Relaxed structures: Fm-3m Rh(100) on P4/mmm MnGa(001)

1 cell of Rh(100) on 1 of MnGa(001), with [01-1] along [100]; the film is strained by +3.1% and +3.1% in the plane and −2.6% along its normal. The learned potential PET-MAD placed the film on the substrate, for up to three pairs of terminations. DFT then relaxed up to 6 Å on each side of the interface, with the rest of the substrate held and the rest of the film rigid, and the same atoms of each slab alone.

The interface (Ga4Mn4Rh7), relaxed in r2SCAN+rVV10:
15
Lattice="2.7659 0 0 0 2.7659 0 0 0 40.32" pbc="T T F"
Ga 1.383 1.383 7.453
Mn 0 0 9.274
Ga 1.383 1.383 11.095
Mn 0 0 12.915
Ga 1.383 1.383 14.736
Mn 2.765 2.765 16.53
Ga 1.382 1.381 18.348
Mn 2.764 2.763 20.217
Rh 1.381 1.38 21.986
Rh 2.764 2.763 23.836
Rh 1.381 1.379 25.667
Rh 2.763 2.762 27.521
Rh 1.381 1.38 29.365
Rh 2.764 2.761 31.213
Rh 1.385 1.376 32.941

The strained slab of Fm-3m Rh(100) alone (Rh7), relaxed in r2SCAN+rVV10:
7
Lattice="2.7659 0 0 0 2.7659 0 0 0 24" pbc="T T F"
Rh 1.38 1.383 6.543
Rh 2.763 0.001 8.294
Rh 1.38 1.383 10.128
Rh 2.762 0.001 11.999
Rh 1.38 1.384 13.843
Rh 2.763 2.765 15.691
Rh 1.383 1.381 17.419
